Relaxed structures: amorphous Al77Si18Zr5 oxynitride with 46% N

A learned potential made each cell by melting and quenching, and DFT then relaxed it at 0 K.

A cell of the glass, with its volume free (Al35N27O32Si8Zr2), relaxed in r2SCAN+rVV10:
104
Lattice="10.5162 0 0 0 10.5162 0 0 0 10.5162" pbc="T T T"
Si 1.908 3.949 0.08
Al 6.221 0.794 0.166
O 3.212 9.807 0.218
N 9.717 2.439 0.252
Si 9.478 4.065 0.445
N 0.514 4.993 0.531
Al 1.42 9.805 0.487
O 7.974 0.023 0.786
N 4.645 7.319 0.779
Al 3.268 1.446 1.176
N 0.887 8.211 1.185
Al 8.497 1.613 1.279
O 2.047 2.846 1.311
O 6.825 2.231 1.431
Al 4.117 8.93 1.466
O 5.631 9.955 1.507
Zr 7.472 8.703 1.712
N 1.617 0.453 1.916
O 7.99 6.737 1.906
N 8.936 4.252 2.086
O 6.172 4.899 2.386
Al 0.166 5.157 2.399
Al 5.107 6.496 2.433
N 4.413 1.721 2.547
Al 1.027 2.115 2.658
Al 5.768 3.047 2.729
Si 7.767 5.368 2.677
Si 0.23 8.174 2.739
O 9.347 9.18 2.701
O 9.476 1.659 2.866
Al 5.22 0.16 3.148
N 10.287 6.651 3.204
O 6.139 7.891 3.185
N 3.693 9.446 3.257
O 0.814 3.869 3.375
Si 2.113 10.24 3.426
N 3.771 6.284 3.627
O 7.111 10.404 3.603
Al 8.956 0.077 3.725
Al 8.96 3.24 3.815
N 1.29 8.778 4.012
O 7.215 2.7 4.238
O 4.665 3.564 4.193
Al 3.114 7.856 4.242
N 1.964 1.324 4.268
Al 3.727 2.046 4.257
N 8.107 5.152 4.367
Al 9.248 6.6 4.752
O 4.962 0.859 4.864
Al 3.958 5.033 4.934
Zr 6.686 8.821 5.114
N 9.701 0.322 5.277
Al 0.864 4.556 5.289
Al 6.554 1.342 5.446
N 10.066 3.11 5.351
N 8.475 8.102 5.413
Al 0.522 1.437 5.489
O 2.524 4.146 5.639
Al 7.043 4.227 5.576
O 0.236 6.221 5.678
Al 1.043 7.844 5.93
N 2.824 7.584 6.052
N 5.435 5.091 6.244
O 5.319 8.059 6.377
Al 9.085 9.603 6.45
N 7.127 10.443 6.392
O 6.294 2.715 6.537
Si 9.696 3.48 6.958
O 1.339 1.498 7.096
O 8.213 4.171 7.063
N 0.344 9.016 7.109
Si 5.207 3.714 7.268
O 0.588 4.235 7.295
Al 5.806 6.566 7.299
Si 3.804 8.233 7.259
Al 2.062 3.185 7.494
Al 1.573 10.275 7.726
N 3.802 3.091 7.787
N 3.307 9.773 7.799
O 7.368 6.604 7.941
O 9.404 2.388 8.143
Al 7.101 0.013 8.239
O 8.617 9.648 8.271
N 4.559 7.172 8.521
Al 7.688 3.239 8.705
O 5.98 3.946 8.777
Al 10.111 8.98 8.794
O 7.149 1.595 9.184
O 1.475 2.936 9.32
Al 4.114 10.508 9.256
Al 0.082 1.717 9.357
Al 8.216 6.575 9.401
N 5.812 9.864 9.365
N 0.659 10.454 9.439
Al 4.395 3.256 9.537
O 2.037 6.983 9.463
O 9.808 7.341 9.499
O 8.462 4.721 9.811
Al 5.662 8.078 9.754
Al 3.584 6.412 9.94
N 4.398 1.577 10.234
N 3.419 4.61 10.332
O 7.282 7.75 10.351
Al 0.702 6.867 10.479

A cell of the glass, with its volume free (Al33N27O31Si8Zr3), relaxed in r2SCAN+rVV10:
102
Lattice="10.3607 0 0 0 10.3607 0 0 0 10.3607" pbc="T T T"
N 7.773 3.897 0.019
Al 4.847 0.209 0.208
Si 9.103 5.034 0.341
O 0.697 2.95 0.378
N 8.781 6.76 0.426
N 6.724 0.543 0.469
O 10.076 0.613 0.455
Al 6.254 5.033 0.582
O 1.585 5.615 0.616
N 1.083 8.513 0.724
Al 9.791 9.276 0.747
Al 7.26 2.354 1.025
N 5.458 3.265 1.023
Al 4.824 8.122 1.233
O 2.983 3.374 1.301
N 4.178 6.43 1.365
Al 0.063 1.717 1.714
Al 1.331 4.132 1.722
N 3.967 9.782 1.7
N 9.869 4.791 1.858
O 6.441 8.232 1.869
Al 2.122 9.441 1.947
Al 7.95 7.269 2.022
Al 7.119 9.895 1.976
Zr 0.608 6.719 2.086
O 8.698 9.127 2.059
O 8.693 2.259 2.199
O 6.835 5.678 2.207
Al 4.308 3.169 2.453
O 1.293 0.505 2.594
O 0.711 2.772 3.087
Al 3.564 5.929 3.054
O 1.894 8.108 3.083
N 1.876 5.261 3.218
Al 9.364 3.761 3.287
Al 4.515 0.198 3.363
N 6.352 0.259 3.429
O 9.162 6.995 3.361
N 3.692 1.903 3.643
N 4.786 4.412 3.731
Si 6.432 5.118 3.731
Al 1.817 1.555 3.983
N 7.733 4.157 4.229
O 3.605 6.881 4.549
O 3.755 9.566 4.583
Al 2.399 8.281 4.747
O 6.25 6.34 4.792
Si 4.206 3.051 4.93
O 10.18 4.41 4.898
Si 7.079 10.312 4.885
Al 1.552 4.789 5.012
Al 9.247 7.694 4.975
O 0.413 8.483 5.201
O 7.842 8.854 5.174
O 8.089 1.216 5.274
Al 7.229 2.855 5.375
O 1.501 0.783 5.598
N 2.738 3.359 5.744
N 5.53 2.546 5.771
Al 4.769 6.445 5.761
Al 8.792 4.858 5.907
O 5.98 10.226 6.077
Al 4.306 9.368 6.313
N 8.582 6.632 6.448
Al 7.073 7.823 6.542
N 1.839 5.77 6.595
N 2.565 8.601 6.565
Al 0.789 9.406 6.703
N 8.268 3.364 6.849
N 5.236 7.81 6.843
O 4.537 5.112 6.945
Al 8.739 1.506 6.983
O 9.79 0.138 7.197
Al 5.712 1.379 7.168
O 4.135 0.55 7.375
Zr 2.32 1.373 7.36
Al 2.728 4.392 7.36
Si 2.036 7.196 7.43
N 7.283 1.15 8.139
O 1.532 3.191 8.145
N 0.565 7.898 8.075
O 7.353 8.392 8.212
O 5.864 3.292 8.404
Si 5.151 4.74 8.428
N 1.565 0.026 8.631
Al 7.647 3.069 8.616
Zr 9.142 7.106 8.621
O 9.628 2.18 8.736
Al 5.017 7.558 8.668
N 3.055 7.284 8.916
Al 10.162 0.441 9.02
N 9.909 4.954 9.149
Si 0.28 3.439 9.201
N 3.634 4.348 9.23
Al 7.377 9.968 9.167
N 5.87 5.973 9.31
Al 1.726 8.657 9.379
O 9.073 9.336 9.49
O 3.939 1.55 9.85
O 5.13 8.903 9.858
Al 3.121 5.973 10.26
Si 4.014 3.079 10.357

A cell of the glass, with its volume free (Al35N27O32Si8Zr2), relaxed in r2SCAN+rVV10:
104
Lattice="10.3636 0 0 0 10.3636 0 0 0 10.3636" pbc="T T T"
Al 1.621 1.915 0.167
O 4.11 7.594 0.217
Al 7.228 2.37 0.259
N 3.391 2.081 0.614
O 4.673 4.779 0.836
O 7.513 3.966 0.944
Al 9.472 3.651 1.005
O 2.11 5.194 1.069
O 1.703 8.521 1.096
Al 8.306 9.096 1.063
Al 3.328 3.751 1.335
Al 5.498 10.31 1.257
N 9.223 7.474 1.355
O 6.496 1.364 1.519
O 6.65 8.967 1.518
O 0.69 2.554 1.569
Al 6.185 4.743 1.75
Al 3.221 8.062 1.817
N 9.542 10.113 1.908
O 6.666 6.411 1.97
Al 0.214 8.643 2.096
O 9.538 4.766 2.419
N 4.325 9.403 2.384
Al 5.699 7.848 2.5
Al 8.472 6.268 2.618
O 8.519 2.314 2.812
O 5.696 3.576 2.946
Al 2.225 5.457 2.951
N 3.614 6.736 3.009
N 2.841 3.679 3.125
Al 1.406 2.515 3.229
Al 8.889 0.619 3.315
Al 6.663 2.052 3.274
Al 3.818 0.122 3.773
O 2.03 0.715 3.753
Al 8.85 3.754 3.831
O 7.226 0.404 3.934
O 4.982 1.435 3.851
O 7.757 5.238 3.922
N 0.929 8.486 3.85
Al 4.337 3.273 4.126
O 8.91 7.395 4.14
O 5.981 7.61 4.243
N 0.996 5.73 4.39
N 0.245 3.121 4.58
Al 4.505 6.605 4.582
Si 0.16 7.179 4.683
Si 1.082 9.974 4.655
N 9.912 0.354 4.967
O 4.902 4.91 5.02
N 7.407 3.078 5.058
Al 6.114 0.034 5.275
Al 6.755 4.823 5.295
Al 7.46 7.61 5.279
O 4.431 9.618 5.306
O 3.634 2.472 5.572
Si 0.763 4.476 5.596
O 1.971 9.713 6.019
Al 10.057 2.102 6.078
N 7.474 9.294 6.124
O 3.712 6.936 6.175
O 10.305 7.052 6.266
N 7.014 6.268 6.429
Si 8.993 10.085 6.356
O 2.247 4.403 6.488
Al 3.374 8.669 6.488
Al 7.341 2.358 6.667
N 5.86 1.217 6.784
Si 4.446 2.174 6.896
N 10.252 3.851 7.014
Al 3.668 5.322 7.042
O 1.043 1.543 7.113
N 8.657 1.234 7.168
O 4.886 3.84 7.347
N 9.91 9.412 7.591
Al 1.724 3.073 7.686
Al 2.083 0.281 7.843
Al 9.983 7.638 7.829
O 7.519 3.749 7.862
Si 6.809 6.787 8.021
N 3.39 1.733 8.14
Zr 6.73 10.046 8.222
N 5.884 8.238 8.256
N 2.94 8.988 8.265
Al 9.25 3.814 8.615
Si 6.052 4.019 8.583
O 8.386 7.05 8.655
O 3.103 5.54 8.775
N 5.94 5.646 8.985
Zr 9.648 0.561 9.109
N 0.681 7.177 9.262
Al 4.447 8.777 9.261
O 1.525 3.386 9.385
N 5.787 2.626 9.476
N 1.259 0.295 9.62
Al 1.611 8.73 9.644
Si 4.356 1.658 9.654
N 5.07 0.062 9.788
Al 1.358 5.291 9.766
O 8.052 9.828 9.795
N 8.957 2.366 9.871
Al 4.393 5.954 9.941
N 9.86 4.884 9.981
Al 9.459 6.623 10.126

A cell of the glass, with its volume free (Al35N27O32Si8Zr2), relaxed in r2SCAN+rVV10:
104
Lattice="10.4614 0 0 0 10.4614 0 0 0 10.4614" pbc="T T T"
Al 3.33 0.076 0.064
N 4.22 3.463 0.051
N 9.534 0.418 0.181
Al 8.915 2.249 0.479
Al 0.954 1.139 0.832
N 0.25 2.825 0.881
O 3.851 8.992 0.906
O 0.268 5.333 1.089
Al 9.6 6.723 1.104
N 0.027 8.298 1.149
O 7.057 4.847 1.213
O 6.107 10.384 1.301
N 2.766 1.203 1.49
Si 9.581 9.738 1.518
Al 6.465 1.607 1.62
O 6.309 7.768 1.554
Al 3.591 2.913 1.671
O 8.147 2.05 2.087
Si 0.661 3.952 2.091
Al 6.889 6.26 2.209
O 2.932 7.003 2.274
Al 1.221 7.898 2.445
Si 3.716 8.451 2.415
O 8.329 9.355 2.411
O 0.151 0.203 2.512
O 5.149 2.343 2.531
N 2.305 4.074 2.46
O 8.638 6.463 2.562
Al 6.601 9.369 2.731
O 2.315 9.25 2.94
Al 2.499 0.634 3.17
Al 2.423 5.626 3.366
N 10.073 4.031 3.499
Al 8.619 2.741 3.635
N 4.95 8.585 3.605
O 5.957 5.898 3.696
N 0.835 6.72 3.839
O 6.575 0.268 3.938
Al 9.59 5.825 3.925
O 7.07 3.442 4.039
N 1.467 1.679 4.309
Al 5.383 1.739 4.28
Al 0.087 0.477 4.363
N 3.852 0.566 4.379
O 3.566 5.671 4.684
Al 4.694 7.03 4.74
Si 6.695 4.827 4.754
N 9.389 1.776 4.995
Al 0.48 3.151 5.002
Si 4.224 9.543 4.996
O 4.208 2.914 5.085
N 8.141 5.706 5.175
Al 1.443 7.759 5.33
Al 2.864 1.828 5.464
N 3.217 8.252 5.508
N 7.819 8.608 5.486
N 0.436 9.435 5.544
Al 6.855 10.304 5.755
O 6.309 1.593 5.882
O 2.051 3.824 5.937
Al 3.89 4.427 5.926
Si 7.334 7.132 6.086
N 5.859 4.546 6.198
N 5.614 7.108 6.314
Al 9.264 9.16 6.412
O 10.18 4.203 6.453
N 5.131 9.856 6.464
O 1.172 6.561 6.631
Al 9.052 1.687 6.787
Al 8.56 4.795 6.841
Al 6.278 2.941 6.959
O 8.179 0.12 7.083
N 2.655 1.007 7.126
Al 1.322 10.113 7.122
O 8.041 3.101 7.26
Al 1.198 4.811 7.28
Zr 4.185 8.334 7.545
N 7.807 6.362 7.591
Al 4.445 0.761 7.707
O 3.779 5.103 7.679
N 10.41 0.929 7.835
Al 5.769 5.792 7.783
O 2.065 8.669 8.031
N 9.799 8.52 8.113
N 4.984 2.482 8.204
Al 0.799 7.414 8.162
Al 1.478 1.755 8.416
N 1.607 3.556 8.739
Al 8.388 7.565 8.8
Al 3.437 3.795 8.886
O 0.487 5.818 8.88
Al 9.25 10.192 8.903
O 5.325 7.303 8.954
N 6.417 4.578 9.093
N 4.504 10.055 9.137
O 7.672 9.086 9.416
Si 5.658 3.135 9.678
O 1.796 0.611 9.762
O 8.944 3.89 9.937
Al 0.342 4.318 9.957
Si 7.642 4.922 10.175
O 8.441 6.443 10.214
Zr 5.832 8.879 10.261
O 6.841 2.228 10.43

A cell of the glass, with its volume free (Al35N27O32Si8Zr2), relaxed in r2SCAN+rVV10:
104
Lattice="10.45 0 0 0 10.45 0 0 0 10.45" pbc="T T T"
Al 1.859 1.934 0.136
N 0.878 6.687 0.293
N 2.189 3.718 0.431
O 9.971 9.236 0.351
Al 9.624 7.497 0.615
O 5.505 1.954 0.851
O 9.707 4.482 1.032
Al 1.03 4.956 1.001
Al 9.546 0.425 1.173
O 8.436 1.83 1.249
N 3.657 6.434 1.227
O 2.699 9.254 1.224
N 6.932 9.513 1.168
Al 6.414 3.455 1.284
Al 2.205 7.514 1.318
N 2.401 1.455 1.839
Al 6.176 0.61 1.928
O 5.058 4.317 2.072
Al 9.099 3.178 2.16
Zr 3.24 3.361 2.335
N 8.929 7.454 2.323
Al 7.284 8.303 2.495
Si 3.074 10.423 2.458
O 7.539 3.939 2.608
O 1.749 4.758 2.62
Al 4.821 6.089 2.555
O 6.474 6.692 2.619
N 4.684 0.03 2.918
N 10.095 0.249 2.897
O 1.214 7.258 2.891
Al 1.051 1.591 3.337
Al 7.727 5.599 3.251
N 7.003 1.4 3.464
Si 10.074 7.068 3.49
N 9.949 2.767 3.785
O 9.455 5.529 3.796
Al 2.222 6.018 3.755
Al 8.816 1.143 3.944
N 2.05 10.345 3.868
N 3.922 6.432 4.068
O 2.3 2.774 4.207
O 4.728 2.802 4.234
O 7.068 8.983 4.163
Al 6.509 3.108 4.391
Al 0.273 9.756 4.415
Zr 5.756 0.265 4.734
O 6.939 4.924 4.765
N 10.121 8.017 4.875
Al 10.263 4.25 5.016
O 1.156 5.489 4.989
Al 8.413 8.743 5.35
N 9.114 0.032 5.392
Si 3.516 2.788 5.393
O 4.002 9.232 5.421
Al 3.937 7.477 5.523
Si 2.69 10.243 5.454
O 6.59 2.098 5.857
N 3.316 1.243 6.176
Al 7.585 5.673 6.281
N 1.275 9.729 6.251
N 3.689 4.174 6.381
O 9.132 4.923 6.357
O 2.46 7 6.355
Al 0.903 7.887 6.406
O 0.753 3.768 6.524
Al 2.087 5.053 6.495
N 7.846 7.524 6.65
O 6.31 10.118 6.756
O 5.109 7.134 6.852
Al 9.937 0.303 6.956
Al 4.794 5.37 7.258
Al 6.358 8.411 7.327
Al 6.916 1.305 7.358
O 6.505 4.862 7.418
O 0.594 1.479 7.717
Al 10.374 4.934 7.669
Al 2.331 1.065 7.805
O 8.577 1.402 7.892
N 0.177 6.993 7.874
O 9.718 9.449 8.166
Al 8.876 7.769 8.305
N 1.739 5.083 8.415
O 5.967 2.235 8.576
Al 9.812 2.203 8.859
Al 6.159 4.012 8.923
O 7.211 8.78 8.87
O 9.534 3.987 8.967
Si 1.472 6.656 9.042
O 2.025 10.064 8.972
N 4.524 5.021 9.14
N 3.152 2.035 9.156
Al 2.957 3.94 9.212
N 2.987 7.486 9.315
Al 0.321 10.053 9.448
Al 4.83 1.392 9.666
N 4.91 10.021 9.699
N 8.694 6.575 9.78
Al 3.297 9.218 9.816
Si 8.678 4.941 10.129
Si 4.227 6.508 10.08
O 5.575 7.437 10.153
Si 6.196 8.977 10.171
N 0.148 1.278 10.266
N 7.213 4.198 10.33

A cell of the glass, with its volume free (Al33N27O31Si8Zr3), relaxed in r2SCAN+rVV10:
102
Lattice="10.4345 0 0 0 10.4345 0 0 0 10.4345" pbc="T T T"
N 9.363 0.407 0.022
O 1.675 0.883 0.055
O 4.862 1.208 0.227
Al 4.218 2.834 0.4
O 2.396 3.16 0.428
N 8.549 5.142 0.667
N 0.843 6.018 0.672
N 8.628 8.221 1.237
Al 8.038 10.195 1.207
Al 5.238 10.068 1.263
Al 9.557 6.569 1.384
Si 4.222 7.028 1.386
Al 6.917 7.031 1.395
Al 8.175 3.507 1.467
N 5.382 5.697 1.542
O 5.416 8.23 1.49
O 0.746 9.242 1.57
Zr 0.172 1.103 1.758
O 9.787 2.909 1.801
N 4.165 3.107 2.2
Al 2.322 3.393 2.234
O 3.686 10.207 2.295
N 6.604 0.295 2.468
Al 1.416 6.173 2.45
N 2.955 7.348 2.542
Al 2.257 9.118 2.533
Si 5.355 4.279 2.587
N 6.826 3.283 2.723
N 9.234 0.061 2.821
Al 9.917 8.719 2.947
N 1.902 1.771 3.029
Al 3.753 1.417 3.09
N 10.218 6.765 3.098
O 1.977 4.749 3.192
O 7.303 6.409 3.154
Si 6.509 1.758 3.541
O 1.123 9.024 3.917
Al 7.789 10.034 3.871
N 4.885 5.072 4.097
Al 3.678 6.865 4.207
Si 6.121 6.333 4.319
O 8.506 8.499 4.34
N 4.997 1.812 4.415
N 5.218 7.739 4.617
Al 1.527 1.86 4.791
Zr 8.998 6.449 4.773
N 7.448 1.043 5.045
O 10.302 2.127 5.27
Al 4.459 3.622 5.309
O 2.026 0.32 5.52
O 2.515 7.193 5.5
O 8.724 4.42 5.649
N 6.968 6.21 5.796
N 2.85 2.712 5.882
Zr 1.159 8.875 5.888
Al 9.074 1.067 6.006
Al 5.917 1.451 6.175
O 5.954 3.308 6.256
Al 6.062 7.744 6.308
Al 9.922 3.432 6.433
N 10.019 7.368 6.354
O 9.817 9.992 6.456
Al 7.186 4.565 6.553
N 0.851 4.522 6.685
O 3.656 4.939 6.676
Al 3.003 1.058 6.792
Si 2.364 3.916 6.995
Al 3.191 6.593 7.022
N 4.702 0.438 7.201
Al 8.871 8.65 7.161
N 7.038 8.839 7.341
O 4.621 7.532 7.39
O 9.147 2.107 7.505
Al 0.272 6.062 7.472
O 2.436 9.178 7.481
Al 4.172 9.184 7.731
O 1.921 1.128 8.235
O 1.873 6.514 8.157
N 7.398 4.454 8.342
O 6.531 1.752 8.358
O 2.531 3.427 8.539
N 9.647 5.784 8.86
O 9.031 8.602 8.939
Al 5.432 0.521 9.094
Si 6.618 3.204 9.143
Al 7.241 8.476 9.151
Al 9.117 1.833 9.324
Al 2.195 10.034 9.258
Si 8.071 5.619 9.409
O 4 9.679 9.433
Si 1.723 2.318 9.515
O 0.148 2.963 9.598
O 1.221 8.616 9.689
N 5.226 3.863 9.783
N 6.805 6.773 9.817
Al 1.921 6.952 9.878
Al 5.2 5.673 10.009
Al 10.31 4.709 10.199
O 6.589 9.852 10.197
O 7.795 2.684 10.28
N 3.685 6.736 10.259
Al 10.033 9.063 10.356
